Relaxed structures from a DFT study of the etch step HBr(g) → Br (on 1 Zr) + H (on 1 O) (HBr splitting its H-Br bond, starting over Zr and O) on fluorinated monoclinic ZrO2(-111), with 18.0 F per nm²

They can include metastable forms, forms that only their symmetry keeps from distorting, and reference structures, such as a clean host or a free molecule. Many lattices were held, and may come from another functional. Learned potentials proposed many of the starting structures, and made any amorphous part.

A slab (1 Br, 48 F, 1 H, 48 O and 36 Zr atoms), relaxed in r2SCAN+rVV10 with the first 48 atoms held:
134
Lattice="11.9703 0 0 -4.9808 11.1149 0 0 0 27.5" pbc="T T F"
F 9.416 1.998 6.005
F 3.769 5.708 6.004
F -1.879 9.416 6
F 6.556 1.361 6.582
F 0.907 5.067 6.582
F 7.224 8.771 6.582
F 2.499 2.951 6.812
F 8.819 6.657 6.812
F 3.168 10.36 6.813
F -0.054 2.424 6.918
F 6.268 6.127 6.92
F 0.618 9.832 6.919
F 1.662 0.015 7.116
F 7.983 3.722 7.116
F 2.332 7.427 7.116
F 10.669 0.321 7.457
F 5.018 4.027 7.456
F -0.633 7.733 7.457
Zr 9.733 2.516 7.792
Zr 4.082 6.221 7.793
Zr -1.568 9.925 7.79
O 4.276 0.652 7.855
O -1.375 4.358 7.854
O 4.945 8.062 7.856
Zr 6.382 0.217 8.083
Zr 0.73 3.923 8.081
Zr 7.05 7.628 8.082
Zr 3.832 2.529 8.253
Zr -1.818 6.235 8.253
Zr 4.502 9.94 8.254
F 8.421 0.907 8.529
F 2.77 4.612 8.528
F -2.88 8.319 8.529
Zr 0.496 0.382 8.725
Zr 6.815 4.087 8.724
Zr 1.165 7.793 8.724
F 1.828 2.098 8.913
F 8.149 5.802 8.914
F 2.499 9.507 8.915
O 5.924 2.207 8.965
O 0.273 5.912 8.964
O 6.593 9.617 8.966
O -0.662 2.122 9.224
O 5.658 5.827 9.225
O 0.008 9.533 9.225
O 8.57 3.279 9.473
O 2.92 6.984 9.473
O -2.73 10.69 9.473
O 3.851 2.962 10.198
O -1.797 6.673 10.197
O 4.523 10.374 10.209
O 6.662 0.244 10.527
O 1.002 3.944 10.51
O 7.324 7.656 10.516
O 0.223 0.288 10.843
O 6.545 3.989 10.841
O 0.894 7.699 10.84
Zr 5.554 2.021 11.128
Zr -0.092 5.724 11.124
Zr 6.226 9.433 11.14
O 4.252 0.462 11.311
Zr -0.286 2.362 11.339
O -1.403 4.166 11.303
Zr 6.036 6.069 11.335
O 4.922 7.872 11.319
Zr 0.39 9.773 11.343
Zr 8.608 3.543 11.54
Zr 2.954 7.241 11.546
Zr -2.693 10.953 11.547
O 9.719 1.736 11.568
O 4.068 5.44 11.557
O -1.575 9.149 11.568
Zr 2.768 3.883 11.748
Zr -2.876 7.589 11.746
Zr 8.428 0.169 11.769
O 1.778 1.908 12.035
O 8.095 5.615 12.027
O 2.453 9.311 12.04
O 7.324 1.955 12.388
O 1.665 5.66 12.365
O -3.974 9.37 12.371
O 4.475 2.941 12.678
O -1.174 6.632 12.679
O 5.144 10.338 12.72
O -0.247 2.646 13.404
O 6.056 6.312 13.405
O 0.427 10.042 13.409
O 2.662 0.087 13.666
O 8.975 3.796 13.658
O 3.322 7.468 13.66
O 2.399 3.699 13.901
O -3.246 7.392 13.891
O 3.068 11.089 13.923
F 0.176 0.117 13.951
F 6.497 3.804 13.967
F 0.842 7.507 13.968
Zr 1.509 1.826 14.146
Zr 7.824 5.53 14.14
Zr 2.181 9.218 14.151
F 5.534 1.298 14.348
F 6.24 8.663 14.35
F -0.104 4.987 14.362
Zr 4.486 3.367 14.631
Zr -1.16 7.059 14.628
Zr 7.603 1.982 14.736
Zr 5.186 10.769 14.677
Zr 1.946 5.684 14.798
Zr -3.679 9.379 14.788
O 9.699 1.545 14.934
O 4.045 5.247 15.029
O -1.569 8.947 14.981
Zr -1.417 3.387 15.103
Zr 4.908 7.086 15.103
Zr -0.733 10.8 15.111
F 3.284 1.882 15.438
F -2.361 5.569 15.433
F 3.988 9.242 15.402
F 0.32 2.147 15.758
F 6.664 5.882 15.759
F 1.019 9.584 15.768
F 8.416 3.415 15.979
F 2.743 7.166 15.982
F 6.661 10.285 16.02
F -2.835 10.836 15.994
F 5.812 2.98 16.074
F 0.188 6.646 16.069
F 7.339 0.86 16.257
F 1.77 4.516 16.287
F 8.181 8.186 16.272
F 4.599 0.22 16.89
F -1.078 3.895 16.89
F 5.253 7.616 16.886
Br 9.768 0.102 18.022
H 8.451 0.64 18.117

A slab (1 Br, 48 F, 1 H, 48 O and 36 Zr atoms), relaxed in r2SCAN+rVV10 with the first 48 atoms held:
134
Lattice="11.9703 0 0 -4.9808 11.1149 0 0 0 27.5" pbc="T T F"
F 9.416 1.998 6.005
F 3.769 5.708 6.004
F -1.879 9.416 6
F 6.556 1.361 6.582
F 0.907 5.067 6.582
F 7.224 8.771 6.582
F 2.499 2.951 6.812
F 8.819 6.657 6.812
F 3.168 10.36 6.813
F -0.054 2.424 6.918
F 6.268 6.127 6.92
F 0.618 9.832 6.919
F 1.662 0.015 7.116
F 7.983 3.722 7.116
F 2.332 7.427 7.116
F 10.669 0.321 7.457
F 5.018 4.027 7.456
F -0.633 7.733 7.457
Zr 9.733 2.516 7.792
Zr 4.082 6.221 7.793
Zr -1.568 9.925 7.79
O 4.276 0.652 7.855
O -1.375 4.358 7.854
O 4.945 8.062 7.856
Zr 6.382 0.217 8.083
Zr 0.73 3.923 8.081
Zr 7.05 7.628 8.082
Zr 3.832 2.529 8.253
Zr -1.818 6.235 8.253
Zr 4.502 9.94 8.254
F 8.421 0.907 8.529
F 2.77 4.612 8.528
F -2.88 8.319 8.529
Zr 0.496 0.382 8.725
Zr 6.815 4.087 8.724
Zr 1.165 7.793 8.724
F 1.828 2.098 8.913
F 8.149 5.802 8.914
F 2.499 9.507 8.915
O 5.924 2.207 8.965
O 0.273 5.912 8.964
O 6.593 9.617 8.966
O -0.662 2.122 9.224
O 5.658 5.827 9.225
O 0.008 9.533 9.225
O 8.57 3.279 9.473
O 2.92 6.984 9.473
O -2.73 10.69 9.473
O 3.83 2.97 10.208
O -1.809 6.621 10.204
O 4.528 10.385 10.189
O 6.628 0.253 10.524
O 0.981 3.915 10.51
O 7.357 7.652 10.525
O 0.243 0.277 10.819
O 6.541 4.011 10.845
O 0.896 7.714 10.842
Zr -0.069 5.695 11.11
Zr 6.233 9.422 11.128
Zr 5.502 2.055 11.166
O 4.926 7.866 11.239
O 4.217 0.474 11.337
Zr -0.334 2.294 11.327
Zr 6.04 6.078 11.335
Zr 0.394 9.792 11.369
O 9.654 1.738 11.492
O -1.356 4.109 11.504
Zr 2.958 7.254 11.53
Zr 8.588 3.559 11.558
O 4.086 5.452 11.574
O -1.571 9.163 11.602
Zr -2.699 10.958 11.56
Zr 8.412 0.165 11.718
Zr 2.779 3.887 11.791
Zr -2.864 7.572 11.751
O 2.477 9.346 12.038
O 1.72 1.962 12.104
O 8.118 5.618 12.053
O 1.674 5.663 12.341
O 7.259 1.992 12.367
O -3.969 9.391 12.409
O -1.142 6.625 12.624
O 5.176 10.285 12.646
O 4.438 2.963 12.733
O -0.455 1.516 13.391
O 6.148 6.471 13.394
O 0.572 10.265 13.412
O 3.336 7.483 13.572
O 2.548 0.076 13.736
O 8.755 3.711 13.684
F 0.874 7.642 13.835
O 8.231 0.178 13.9
O 2.281 3.702 13.946
O -3.156 7.356 13.919
Zr 2.281 9.266 14.15
Zr 1.381 1.807 14.164
Zr 7.818 5.522 14.187
F 6.343 3.884 14.263
F -0.029 5.048 14.37
F 5.508 1.512 14.529
Zr 5.41 11.081 14.504
Zr 7.641 2.121 14.578
Zr -1.072 6.996 14.557
F 6.454 8.951 14.588
Zr 4.295 3.437 14.797
Zr 1.966 5.806 14.758
O -1.339 8.932 14.773
Zr -3.393 9.35 14.755
O 4.044 5.407 14.886
Zr 4.957 7.243 15.038
F 4.156 9.309 15.053
F 0.475 0.061 15.174
Zr -0.597 10.864 15.191
O 9.646 1.769 15.402
F 3.125 1.819 15.489
F -2.314 5.592 15.53
F 0.135 2.744 15.721
F 6.705 6.094 15.768
F 2.71 7.465 15.823
F 1.132 9.689 15.768
F 0.343 6.781 15.99
F 8.245 3.749 16.099
F -2.405 10.541 16.201
F 7.337 1.232 16.255
H 9.414 1.322 16.256
F 2.011 4.696 16.324
F -3.64 8.297 16.328
Zr -1.612 3.636 16.44
F 5.397 10.77 16.43
F 5.175 3.313 16.483
F 4.835 0.369 16.907
F 5.109 7.636 16.874
F -0.694 4.926 17.44
Br 9.928 2.314 18.488

A slab (1 Br, 48 F, 1 H, 48 O and 36 Zr atoms), relaxed in r2SCAN+rVV10 with the first 48 atoms held:
134
Lattice="11.9703 0 0 -4.9808 11.1149 0 0 0 27.5" pbc="T T F"
F 9.416 1.998 6.005
F 3.769 5.708 6.004
F -1.879 9.416 6
F 6.556 1.361 6.582
F 0.907 5.067 6.582
F 7.224 8.771 6.582
F 2.499 2.951 6.812
F 8.819 6.657 6.812
F 3.168 10.36 6.813
F -0.054 2.424 6.918
F 6.268 6.127 6.92
F 0.618 9.832 6.919
F 1.662 0.015 7.116
F 7.983 3.722 7.116
F 2.332 7.427 7.116
F 10.669 0.321 7.457
F 5.018 4.027 7.456
F -0.633 7.733 7.457
Zr 9.733 2.516 7.792
Zr 4.082 6.221 7.793
Zr -1.568 9.925 7.79
O 4.276 0.652 7.855
O -1.375 4.358 7.854
O 4.945 8.062 7.856
Zr 6.382 0.217 8.083
Zr 0.73 3.923 8.081
Zr 7.05 7.628 8.082
Zr 3.832 2.529 8.253
Zr -1.818 6.235 8.253
Zr 4.502 9.94 8.254
F 8.421 0.907 8.529
F 2.77 4.612 8.528
F -2.88 8.319 8.529
Zr 0.496 0.382 8.725
Zr 6.815 4.087 8.724
Zr 1.165 7.793 8.724
F 1.828 2.098 8.913
F 8.149 5.802 8.914
F 2.499 9.507 8.915
O 5.924 2.207 8.965
O 0.273 5.912 8.964
O 6.593 9.617 8.966
O -0.662 2.122 9.224
O 5.658 5.827 9.225
O 0.008 9.533 9.225
O 8.57 3.279 9.473
O 2.92 6.984 9.473
O -2.73 10.69 9.473
O 3.851 2.962 10.198
O -1.798 6.672 10.197
O 4.523 10.374 10.21
O 6.662 0.243 10.527
O 1.002 3.944 10.51
O 7.324 7.656 10.517
O 0.223 0.288 10.843
O 6.545 3.99 10.841
O 0.894 7.7 10.84
Zr 5.553 2.021 11.128
Zr -0.092 5.724 11.123
Zr 6.226 9.433 11.14
O 4.252 0.462 11.311
Zr -0.287 2.361 11.34
O -1.403 4.166 11.304
Zr 6.036 6.068 11.336
O 4.922 7.872 11.32
Zr 0.389 9.773 11.343
Zr 8.608 3.543 11.54
Zr 2.954 7.241 11.546
Zr -2.693 10.953 11.547
O 9.719 1.736 11.568
O 4.068 5.44 11.558
O -1.576 9.149 11.569
Zr 2.767 3.883 11.748
Zr -2.877 7.589 11.746
Zr 8.427 0.17 11.769
O 1.777 1.909 12.035
O 8.095 5.614 12.029
O 2.453 9.311 12.041
O 7.323 1.955 12.387
O 1.664 5.66 12.364
O -3.974 9.371 12.372
O 4.474 2.941 12.678
O -1.174 6.633 12.679
O 5.145 10.339 12.72
O -0.248 2.643 13.405
O 6.055 6.312 13.406
O 0.426 10.041 13.409
O 2.663 0.087 13.665
O 8.976 3.794 13.657
O 3.322 7.466 13.659
O 2.398 3.7 13.901
O -3.246 7.392 13.892
O 3.068 11.09 13.925
F 0.176 0.116 13.953
F 6.497 3.804 13.966
F 0.841 7.507 13.968
Zr 1.509 1.825 14.147
Zr 7.824 5.528 14.142
Zr 2.181 9.216 14.15
F 5.533 1.298 14.347
F 6.24 8.664 14.35
F -0.104 4.986 14.361
Zr 4.484 3.368 14.63
Zr -1.161 7.06 14.627
Zr 7.601 1.983 14.736
Zr 5.185 10.769 14.678
Zr 1.944 5.683 14.8
Zr -3.681 9.378 14.791
O 9.698 1.544 14.947
O 4.043 5.247 15.032
O -1.571 8.948 14.984
Zr -1.417 3.386 15.103
Zr 4.908 7.086 15.102
Zr -0.733 10.8 15.111
F 3.285 1.883 15.438
F -2.36 5.569 15.433
F 3.989 9.238 15.397
F 0.321 2.148 15.758
F 6.663 5.882 15.76
F 1.02 9.586 15.768
F 8.409 3.422 15.975
F 2.738 7.169 15.98
F 6.658 10.285 16.022
F -2.839 10.839 15.993
F 5.81 2.982 16.073
F 0.186 6.645 16.069
F 7.332 0.865 16.259
F 1.767 4.516 16.288
F 8.178 8.185 16.274
F 4.596 0.22 16.89
F -1.083 3.891 16.892
F 5.252 7.618 16.884
Br 9.72 0.025 18.03
H 8.408 0.575 18.112

A slab (1 Br, 48 F, 1 H, 48 O and 36 Zr atoms), relaxed in r2SCAN+rVV10 with the first 48 atoms held:
134
Lattice="11.9703 0 0 -4.9808 11.1149 0 0 0 27.5" pbc="T T F"
F 9.416 1.998 6.005
F 3.769 5.708 6.004
F -1.879 9.416 6
F 6.556 1.361 6.582
F 0.907 5.067 6.582
F 7.224 8.771 6.582
F 2.499 2.951 6.812
F 8.819 6.657 6.812
F 3.168 10.36 6.813
F -0.054 2.424 6.918
F 6.268 6.127 6.92
F 0.618 9.832 6.919
F 1.662 0.015 7.116
F 7.983 3.722 7.116
F 2.332 7.427 7.116
F 10.669 0.321 7.457
F 5.018 4.027 7.456
F -0.633 7.733 7.457
Zr 9.733 2.516 7.792
Zr 4.082 6.221 7.793
Zr -1.568 9.925 7.79
O 4.276 0.652 7.855
O -1.375 4.358 7.854
O 4.945 8.062 7.856
Zr 6.382 0.217 8.083
Zr 0.73 3.923 8.081
Zr 7.05 7.628 8.082
Zr 3.832 2.529 8.253
Zr -1.818 6.235 8.253
Zr 4.502 9.94 8.254
F 8.421 0.907 8.529
F 2.77 4.612 8.528
F -2.88 8.319 8.529
Zr 0.496 0.382 8.725
Zr 6.815 4.087 8.724
Zr 1.165 7.793 8.724
F 1.828 2.098 8.913
F 8.149 5.802 8.914
F 2.499 9.507 8.915
O 5.924 2.207 8.965
O 0.273 5.912 8.964
O 6.593 9.617 8.966
O -0.662 2.122 9.224
O 5.658 5.827 9.225
O 0.008 9.533 9.225
O 8.57 3.279 9.473
O 2.92 6.984 9.473
O -2.73 10.69 9.473
O 3.85 2.962 10.2
O -1.799 6.672 10.199
O 4.521 10.374 10.205
O 6.658 0.241 10.521
O 1.005 3.945 10.511
O 7.324 7.654 10.514
O 0.224 0.288 10.842
O 6.544 3.991 10.84
O 0.894 7.698 10.84
Zr 5.557 2.02 11.128
Zr -0.093 5.724 11.124
Zr 6.227 9.431 11.131
O 4.253 0.461 11.316
Zr -0.287 2.361 11.336
O -1.4 4.166 11.302
Zr 6.036 6.067 11.338
O 4.922 7.871 11.32
Zr 0.387 9.77 11.343
Zr 8.606 3.542 11.543
Zr 2.954 7.243 11.546
Zr -2.693 10.951 11.548
O 9.72 1.737 11.565
O 4.067 5.44 11.561
O -1.58 9.147 11.567
Zr 8.42 0.175 11.761
Zr 2.766 3.882 11.75
Zr -2.882 7.587 11.751
O 1.776 1.908 12.038
O 8.091 5.616 12.031
O 2.448 9.313 12.043
O 7.322 1.957 12.377
O 1.666 5.661 12.368
O -3.98 9.368 12.372
O 4.477 2.941 12.682
O -1.176 6.636 12.683
O 5.146 10.346 12.699
O -0.253 2.628 13.406
O 6.055 6.303 13.411
O 0.414 10.019 13.414
O 9.002 3.817 13.647
O 2.671 0.09 13.66
O 3.334 7.483 13.664
O 2.4 3.694 13.906
O -3.253 7.391 13.903
O 3.063 11.088 13.911
F 0.179 0.105 13.966
F 6.506 3.791 13.978
F 0.847 7.498 13.973
Zr 7.826 5.521 14.149
Zr 1.512 1.816 14.151
Zr 2.179 9.217 14.159
F 5.533 1.273 14.343
F 6.218 8.665 14.34
F -0.101 4.98 14.358
Zr 4.492 3.362 14.628
Zr -1.161 7.063 14.629
Zr 5.169 10.774 14.642
Zr 7.577 1.952 14.806
Zr 1.943 5.675 14.806
Zr -3.713 9.37 14.812
O 9.689 1.545 14.961
O 4.044 5.239 15.036
O -1.603 8.942 15.018
Zr -1.422 3.384 15.076
Zr 4.906 7.081 15.105
Zr -0.747 10.787 15.107
F 3.291 1.882 15.438
F -2.352 5.573 15.442
F 3.976 9.279 15.437
F 0.327 2.165 15.757
F 6.659 5.873 15.766
F 1.001 9.57 15.768
F 8.398 3.441 15.964
F 2.74 7.168 15.977
F 6.565 10.296 16.037
F -2.889 10.859 15.978
F 5.837 2.921 16.065
F 0.186 6.635 16.069
F 7.385 0.784 16.281
F 1.764 4.515 16.298
F 8.113 8.192 16.293
F 4.574 0.211 16.883
F -1.105 3.865 16.895
F 5.239 7.606 16.888
H 10.528 2.212 18.182
Br 9.964 0.922 18.423

A slab (1 Br, 48 F, 1 H, 48 O and 36 Zr atoms), relaxed in r2SCAN+rVV10 with the first 48 atoms held:
134
Lattice="11.9703 0 0 -4.9808 11.1149 0 0 0 27.5" pbc="T T F"
F 9.416 1.998 6.005
F 3.769 5.708 6.004
F -1.879 9.416 6
F 6.556 1.361 6.582
F 0.907 5.067 6.582
F 7.224 8.771 6.582
F 2.499 2.951 6.812
F 8.819 6.657 6.812
F 3.168 10.36 6.813
F -0.054 2.424 6.918
F 6.268 6.127 6.92
F 0.618 9.832 6.919
F 1.662 0.015 7.116
F 7.983 3.722 7.116
F 2.332 7.427 7.116
F 10.669 0.321 7.457
F 5.018 4.027 7.456
F -0.633 7.733 7.457
Zr 9.733 2.516 7.792
Zr 4.082 6.221 7.793
Zr -1.568 9.925 7.79
O 4.276 0.652 7.855
O -1.375 4.358 7.854
O 4.945 8.062 7.856
Zr 6.382 0.217 8.083
Zr 0.73 3.923 8.081
Zr 7.05 7.628 8.082
Zr 3.832 2.529 8.253
Zr -1.818 6.235 8.253
Zr 4.502 9.94 8.254
F 8.421 0.907 8.529
F 2.77 4.612 8.528
F -2.88 8.319 8.529
Zr 0.496 0.382 8.725
Zr 6.815 4.087 8.724
Zr 1.165 7.793 8.724
F 1.828 2.098 8.913
F 8.149 5.802 8.914
F 2.499 9.507 8.915
O 5.924 2.207 8.965
O 0.273 5.912 8.964
O 6.593 9.617 8.966
O -0.662 2.122 9.224
O 5.658 5.827 9.225
O 0.008 9.533 9.225
O 8.57 3.279 9.473
O 2.92 6.984 9.473
O -2.73 10.69 9.473
O 3.85 2.962 10.2
O -1.799 6.672 10.199
O 4.521 10.373 10.205
O 6.658 0.24 10.52
O 1.004 3.945 10.511
O 7.324 7.654 10.514
O 0.224 0.288 10.842
O 6.543 3.991 10.84
O 0.894 7.698 10.841
Zr 5.556 2.02 11.128
Zr -0.094 5.724 11.125
Zr 6.228 9.431 11.131
O 4.253 0.46 11.315
Zr -0.287 2.361 11.336
O -1.4 4.166 11.302
Zr 6.035 6.066 11.339
O 4.922 7.871 11.321
Zr 0.387 9.77 11.343
Zr 8.605 3.542 11.543
Zr 2.954 7.243 11.547
Zr -2.693 10.951 11.548
O 9.719 1.737 11.566
O 4.067 5.44 11.561
O -1.58 9.147 11.567
Zr 2.765 3.882 11.75
Zr 8.419 0.175 11.761
Zr -2.882 7.587 11.751
O 1.775 1.909 12.038
O 8.091 5.616 12.032
O 2.448 9.312 12.043
O 7.321 1.957 12.376
O 1.666 5.661 12.369
O -3.98 9.368 12.372
O 4.476 2.941 12.682
O -1.176 6.636 12.684
O 5.146 10.346 12.699
O -0.254 2.628 13.406
O 6.054 6.301 13.412
O 0.415 10.019 13.413
O 9.002 3.815 13.646
O 2.671 0.091 13.659
O 3.333 7.481 13.664
O 2.399 3.695 13.906
O -3.254 7.389 13.904
O 3.063 11.089 13.911
F 0.179 0.105 13.964
F 6.504 3.79 13.977
F 0.846 7.497 13.975
Zr 1.512 1.816 14.151
Zr 7.825 5.519 14.15
Zr 2.178 9.216 14.158
F 5.533 1.274 14.341
F 6.218 8.663 14.339
F -0.102 4.98 14.362
Zr 4.49 3.363 14.628
Zr -1.162 7.064 14.63
Zr 5.169 10.774 14.643
Zr 7.575 1.952 14.804
Zr 1.943 5.675 14.805
Zr -3.714 9.37 14.813
O 9.687 1.546 14.964
O 4.043 5.239 15.039
O -1.604 8.944 15.014
Zr -1.424 3.383 15.077
Zr 4.905 7.082 15.108
Zr -0.747 10.787 15.106
F 3.291 1.882 15.439
F -2.35 5.571 15.444
F 3.976 9.278 15.434
F 0.328 2.166 15.757
F 6.658 5.876 15.767
F 1.001 9.569 15.767
F 8.387 3.447 15.959
F 2.739 7.168 15.978
F 6.568 10.292 16.034
F -2.892 10.862 15.976
F 5.833 2.922 16.066
F 0.18 6.639 16.072
F 7.38 0.786 16.28
F 1.756 4.516 16.297
F 8.118 8.191 16.295
F 4.571 0.207 16.884
F -1.128 3.837 16.907
F 5.239 7.616 16.889
H 10.484 2.157 18.175
Br 9.969 0.845 18.409
